Relaxed structures: P-4m2 CdZnTe2(112) [zincblende (110)] on Ia-3 Y2O3(110)

3 cells of CdZnTe2(112) on 2 of Y2O3(110), with [20-1] along [001]; the film is strained by −2.5% and −3.4% in the plane and +2.6% along its normal. The learned potential PET-MAD placed the film on the substrate, for up to three pairs of terminations. DFT then relaxed up to 6 Å on each side of the interface, with the rest of the substrate held and the rest of the film rigid, and the same atoms of each slab alone.

The strained slab of P-4m2 CdZnTe2(112) [zincblende (110)] alone (30 Cd, 60 Te and 30 Zn atoms), relaxed in r2SCAN+rVV10:
120
Lattice="6.1113 8.6428 0 -12.2227 8.6428 0 0 0 34.56" pbc="T T F"
Te 3.075 4.768 6.623
Te -7.108 7.646 6.625
Te 1.041 10.528 6.624
Te -0.907 3.645 6.851
Te -2.946 9.408 6.851
Te -4.981 15.165 6.851
Cd -4.551 7.297 7.55
Cd 3.597 10.177 7.548
Cd -6.591 13.06 7.55
Zn 1.472 3.002 7.55
Zn -0.566 8.766 7.553
Zn -2.602 14.524 7.553
Cd 2.737 6.058 9.085
Cd -7.447 8.939 9.083
Cd 0.703 11.819 9.084
Zn -1.362 4.716 9.199
Te 0.079 6.912 9.222
Te -10.105 9.792 9.219
Zn -3.399 10.478 9.199
Te -1.955 12.672 9.222
Zn -5.435 16.238 9.197
Te -3.857 5.473 9.467
Te 4.292 8.354 9.466
Te -5.894 11.235 9.465
Te -0.9 3.32 11.426
Te -2.938 9.082 11.427
Te -4.975 14.844 11.426
Cd 1.765 2.548 11.605
Te 3.292 4.859 11.614
Zn -4.41 6.922 11.605
Te -6.892 7.739 11.614
Cd -0.273 8.312 11.606
Zn 3.74 9.803 11.605
Te 1.257 10.62 11.614
Zn -6.446 12.684 11.604
Cd -2.31 14.073 11.606
Te -3.921 5.477 13.738
Te 4.228 8.358 13.738
Te -5.958 11.239 13.738
Cd -1.266 4.684 13.846
Cd -3.303 10.446 13.846
Cd -5.34 16.208 13.846
Zn 2.783 6.185 13.851
Zn -7.403 9.066 13.851
Zn 0.746 11.947 13.851
Te 0.295 6.973 13.96
Te -9.89 9.854 13.96
Te -1.742 12.735 13.96
Te 3.246 4.77 16.032
Te -6.94 7.651 16.032
Te 1.209 10.532 16.032
Zn 1.801 2.597 16.144
Cd -4.284 6.858 16.14
Zn -0.236 8.359 16.144
Cd 3.864 9.739 16.14
Cd -6.321 12.62 16.14
Zn -2.273 14.121 16.144
Te -0.686 3.385 16.254
Te -2.724 9.147 16.254
Te -4.761 14.909 16.254
Te 0.227 6.944 18.326
Te -9.958 9.825 18.326
Te -1.81 12.706 18.326
Zn -1.217 4.771 18.438
Cd 2.883 6.151 18.434
Cd -7.303 9.032 18.434
Zn -3.254 10.533 18.438
Cd 0.846 11.913 18.434
Zn -5.292 16.295 18.438
Te -3.705 5.559 18.547
Te 4.443 8.44 18.547
Te -5.742 11.321 18.547
Te -0.754 3.356 20.62
Te -2.791 9.118 20.62
Te -4.828 14.88 20.62
Zn -4.236 6.945 20.732
Cd -0.136 8.325 20.727
Zn 3.912 9.826 20.732
Cd -10.322 11.206 20.727
Zn -6.273 12.707 20.732
Cd -2.173 14.087 20.727
Te -6.724 7.733 20.841
Te 1.425 10.614 20.841
Te -8.761 13.495 20.841
Te -3.773 5.53 22.913
Te 4.376 8.411 22.913
Te -5.81 11.291 22.913
Cd -1.117 4.737 23.021
Zn 2.931 6.238 23.026
Zn -7.255 9.119 23.026
Cd -3.155 10.499 23.021
Zn 0.894 12 23.026
Cd -5.192 16.261 23.021
Te 0.44 7.028 23.159
Te -9.746 9.909 23.159
Te -1.597 12.79 23.159
Te -6.751 7.646 25.14
Te 1.398 10.527 25.14
Te -8.788 13.408 25.14
Te -0.541 3.406 25.385
Cd -4.091 6.81 25.431
Zn -0.076 8.375 25.398
Te -2.578 9.168 25.385
Cd 4.057 9.691 25.431
Zn -10.261 11.256 25.398
Cd -6.129 12.572 25.431
Zn -2.113 14.137 25.398
Te -4.615 14.93 25.385
Zn -1.208 5.258 27.044
Cd 2.823 6.628 27.049
Zn -11.394 8.139 27.044
Cd -7.363 9.509 27.049
Zn -3.245 11.02 27.044
Cd 0.786 12.39 27.049
Te 0.245 7.25 27.744
Te -9.941 10.131 27.744
Te -1.792 13.011 27.744
Te -3.572 5.654 27.937
Te 4.576 8.535 27.937
Te -5.609 11.416 27.937

The interface (30 Cd, 120 O, 60 Te, 80 Y and 30 Zn atoms), relaxed in r2SCAN+rVV10:
320
Lattice="6.1113 8.6428 0 -12.2227 8.6428 0 0 0 53.76" pbc="T T F"
Y 1.737 5.123 6.641
O -3.744 8.007 6.607
O 5.423 8.007 6.607
O -7.068 9.467 6.594
O 2.099 9.467 6.594
Y -1.319 13.765 6.641
O -5.24 5.138 6.681
O -8.296 13.781 6.681
O -0.431 5.522 6.804
Y -7.842 11.571 6.842
Y 1.325 11.571 6.842
O -3.487 14.165 6.804
O 2.05 3.072 6.928
Y -1.753 7.263 6.855
O -1.006 11.714 6.928
Y -4.809 15.906 6.855
O -2.675 3.271 6.99
Y -4.915 9.826 7.015
Y 4.252 9.826 7.015
O -5.731 11.913 6.99
Y -4.772 6.605 8.22
Y 4.395 6.605 8.22
O -9.924 8.548 8.22
O -0.757 8.548 8.22
O -7.128 6.404 8.35
O 2.039 6.404 8.35
O -0.489 2.272 8.504
Y -1.496 4.283 8.47
Y -7.665 8.625 8.537
Y 1.502 8.625 8.537
O -3.545 10.914 8.504
Y -4.552 12.926 8.47
O -2.563 6.33 8.626
O -5.618 14.972 8.626
Y -10.536 10.656 8.822
Y -1.369 10.656 8.822
O -5.429 8.737 8.873
O 3.738 8.737 8.873
O -8.204 10.816 8.866
O 0.963 10.816 8.866
Y -1.328 7.403 10.236
Y -4.384 16.046 10.236
O -2.573 3.25 10.284
O -5.1 5.609 10.263
O -5.628 11.893 10.284
O -8.156 14.252 10.263
Y -1.347 1.367 10.447
O -0.473 5.261 10.368
Y -4.403 10.01 10.447
O -3.529 13.904 10.368
O 2.052 3.471 10.533
Y -7.439 5.679 10.466
Y 1.728 5.679 10.466
O -1.004 12.114 10.533
O -8.332 7.836 10.609
O 0.835 7.836 10.609
O -11.372 9.431 10.622
O -2.205 9.431 10.622
Y -4.769 3.394 10.687
Y -7.825 12.037 10.687
O -5.25 8.638 11.997
O 3.917 8.638 11.997
Y -1.726 4.462 12.073
O -2.329 6.713 12.078
Y -4.782 13.105 12.073
O -5.385 15.356 12.078
O -8.44 10.482 12.235
O 0.727 10.482 12.235
Y 1.528 2.161 12.316
Y -4.583 6.482 12.316
Y 4.583 6.482 12.316
Y -1.528 10.803 12.316
O -0.727 2.482 12.397
O -3.782 11.125 12.397
O -3.917 4.326 12.635
O -6.838 6.251 12.554
O 2.329 6.251 12.554
Y -7.441 8.502 12.559
Y 1.726 8.502 12.559
O -6.973 12.969 12.635
Y -1.329 0.94 13.944
Y -4.385 9.583 13.944
O 2.194 3.515 14.023
O -0.862 5.123 14.032
O -0.862 12.158 14.023
O -3.917 13.766 14.032
O -11.228 9.496 14.105
O -2.061 9.496 14.105
Y -1.726 7.282 14.187
Y -7.838 11.603 14.187
Y 1.329 11.603 14.187
Y -4.782 15.924 14.187
O -4.05 7.377 14.342
O 5.117 7.377 14.342
O -8.694 7.704 14.27
O 0.473 7.704 14.27
Y -7.838 5.542 14.43
Y 1.329 5.542 14.43
O -6.584 9.722 14.351
O 2.583 9.722 14.351
O -3.782 4.231 15.739
O -6.838 12.874 15.739
O -0.994 2.119 15.82
Y 1.329 2.301 15.815
O -4.05 10.761 15.82
Y -1.726 10.944 15.815
O -6.584 6.624 15.977
O 2.583 6.624 15.977
Y -1.528 4.321 16.058
Y -7.639 8.643 16.058
Y 1.528 8.643 16.058
O -8.694 10.661 16.14
O 0.473 10.661 16.14
Y -4.583 12.964 16.058
Y -4.385 6.342 16.302
O -2.061 6.524 16.296
Y -7.441 14.984 16.302
O -5.117 15.167 16.296
O 0.727 4.412 16.378
O -2.329 13.055 16.378
Y -4.385 3.101 17.686
Y -7.441 11.743 17.686
O -8.694 7.563 17.766
O 0.473 7.563 17.766
O -6.584 9.582 17.847
O 2.583 9.582 17.847
O -11.228 9.908 17.774
O -2.061 9.908 17.774
Y -1.329 1.361 17.93
Y -7.441 5.683 17.93
Y 1.726 5.683 17.93
Y -4.385 10.004 17.93
O -4.05 7.79 18.012
O 5.117 7.79 18.012
O -2.194 3.52 18.085
O -5.25 5.128 18.093
O -5.25 12.163 18.085
O -8.306 13.77 18.093
Y -10.893 7.703 18.173
Y -1.726 7.703 18.173
O 0.843 4.332 19.497
O 0.726 11.013 19.543
O -2.218 12.962 19.453
Y -7.84 8.797 19.582
Y 1.322 8.779 19.552
O -8.413 11.074 19.606
O -2.305 6.156 19.736
O -5.382 14.791 19.712
Y -4.565 6.499 19.801
Y -10.68 10.809 19.768
Y -1.536 10.804 19.777
Y -7.634 15.104 19.788
O -6.815 6.833 19.865
O 2.329 6.805 19.864
O -0.718 1.932 20.043
Y -1.321 4.175 20.031
O -3.794 10.559 20.04
Y -4.383 12.804 20.026
O -0.873 8.62 20.127
O -10.038 8.667 20.09
Y -7.412 5.288 21.412
Y 1.752 5.311 21.457
O 5.208 7.821 21.496
O 2.217 9.447 21.513
O -5.092 5.199 21.553
O -3.846 7.808 21.586
O -7.056 9.501 21.589
O -8.198 13.796 21.564
Y -1.692 7.283 21.725
Y -7.843 11.612 21.734
Y 1.334 11.641 21.653
O -0.983 11.725 21.744
Y -4.798 15.903 21.707
O 2.073 3.041 21.834
O -2.532 3.384 21.817
O -5.638 12.032 21.82
O -3.513 14.025 21.815
O -0.496 5.35 21.92
Y 4.386 9.822 21.909
Y -4.731 9.898 22.049
O 2.098 6.613 23.138
O -9.861 8.605 23.079
O -0.704 8.61 23.111
O -7.06 6.505 23.169
Y -4.848 6.691 23.271
Y 4.37 6.652 23.261
O -0.485 2.207 23.44
O -3.42 11.115 23.405
Y -4.529 13.04 23.416
O -5.745 14.793 23.386
Y -1.456 4.252 23.476
Y -7.604 8.575 23.536
Y 1.549 8.701 23.468
Y -10.527 10.517 23.571
Y -1.274 10.608 23.593
O 0.886 10.862 23.604
O -5.447 8.723 23.686
O -2.715 6.003 23.908
O 3.834 8.703 23.903
O -8.362 10.788 24.083
Cd -1.188 1.213 25.491
Zn -8.683 11.383 25.909
Cd -2.628 6.704 25.992
Te 0.801 3.482 26.138
Te -7.372 13.566 26.053
Te -3.117 14.875 26.058
Te 2.468 10.941 26.191
Te -5.374 7.21 26.428
Te -1.344 9.174 26.429
Zn 1.153 8.905 27.013
Cd -4.881 12.999 27
Zn -7.03 5.443 27.119
Te -8.451 9.827 28.138
Zn -9.981 7.678 28.232
Te 5.904 8.601 28.24
Te 1.823 6.835 28.394
Zn 0.37 4.582 28.482
Te -2.066 5.527 28.549
Cd -5.874 8.885 28.547
Cd -7.676 14.862 28.546
Zn -1.805 10.289 28.723
Cd -3.56 3.231 28.757
Te -0.255 12.365 28.834
Te -4.261 11.148 28.851
Te -3.417 14.95 30.566
Zn -0.573 1.018 30.683
Te 0.835 3.236 30.702
Cd -8.736 11.022 30.701
Zn -2.736 6.765 30.78
Cd 1.433 8.176 30.798
Te -1.248 8.891 30.831
Cd -6.926 5.44 30.94
Zn -4.765 12.72 30.916
Te -7.278 13.413 30.901
Te -5.214 7.62 30.953
Te 3.038 10.43 31.028
Te -2.248 5.427 32.999
Te -4.285 11.189 32.999
Te -6.323 16.951 32.999
Zn -3.693 3.255 33.111
Cd 0.407 4.635 33.106
Cd -9.779 7.516 33.106
Zn -5.73 9.016 33.111
Cd -1.63 10.396 33.106
Zn -7.767 14.778 33.111
Te 1.968 6.923 33.22
Te -8.218 9.804 33.22
Te -0.069 12.685 33.22
Te -5.267 7.601 35.292
Te 2.881 10.482 35.292
Te -7.304 13.363 35.292
Cd -0.575 1.046 35.4
Zn -6.712 5.428 35.405
Cd -2.612 6.808 35.4
Zn 1.437 8.309 35.405
Zn -8.749 11.19 35.405
Cd -4.649 12.57 35.4
Te 0.986 3.335 35.514
Te -1.051 9.097 35.514
Te -3.088 14.859 35.514
Te 1.9 6.894 37.586
Te -8.286 9.775 37.586
Te -0.137 12.656 37.586
Cd -3.593 3.22 37.694
Zn 0.455 4.721 37.698
Zn -9.73 7.602 37.698
Cd -5.63 8.982 37.694
Zn -1.582 10.483 37.698
Cd -7.667 14.744 37.694
Te -2.032 5.509 37.808
Te -4.07 11.271 37.808
Te -6.107 17.033 37.808
Te 0.918 3.306 39.88
Te -1.119 9.068 39.88
Te -3.156 14.83 39.88
Zn -0.526 1.133 39.992
Cd -6.612 5.394 39.988
Zn -2.563 6.895 39.992
Cd 1.537 8.275 39.988
Cd -8.649 11.156 39.988
Zn -4.601 12.657 39.992
Te -5.051 7.683 40.101
Te 3.097 10.564 40.101
Te -7.088 13.445 40.101
Te -2.1 5.48 42.174
Te -4.137 11.242 42.174
Te -6.174 17.003 42.174
Zn -3.545 3.307 42.286
Cd 0.555 4.687 42.281
Cd -9.63 7.568 42.281
Zn -5.582 9.069 42.286
Cd -1.482 10.449 42.281
Zn -7.619 14.831 42.286
Te 2.112 6.978 42.419
Te -8.073 9.859 42.419
Te 0.075 12.74 42.419
Te -5.078 7.596 44.4
Te 3.071 10.477 44.4
Te -7.115 13.358 44.4
Te 1.132 3.356 44.645
Te -0.905 9.118 44.645
Te -2.943 14.88 44.645
Cd -0.382 0.998 44.692
Zn -6.551 5.444 44.658
Cd -2.419 6.76 44.692
Zn 1.597 8.325 44.658
Zn -8.589 11.206 44.658
Cd -4.456 12.522 44.692
Cd -3.653 3.697 46.309
Zn 0.464 5.208 46.304
Cd 4.495 6.578 46.309
Zn -9.721 8.089 46.304
Cd -5.69 9.459 46.309
Zn -1.573 10.97 46.304
Te 1.918 7.2 47.004
Te -8.268 10.081 47.004
Te -0.119 12.961 47.004
Te -1.9 5.604 47.197
Te -3.937 11.366 47.197
Te -5.974 17.128 47.197
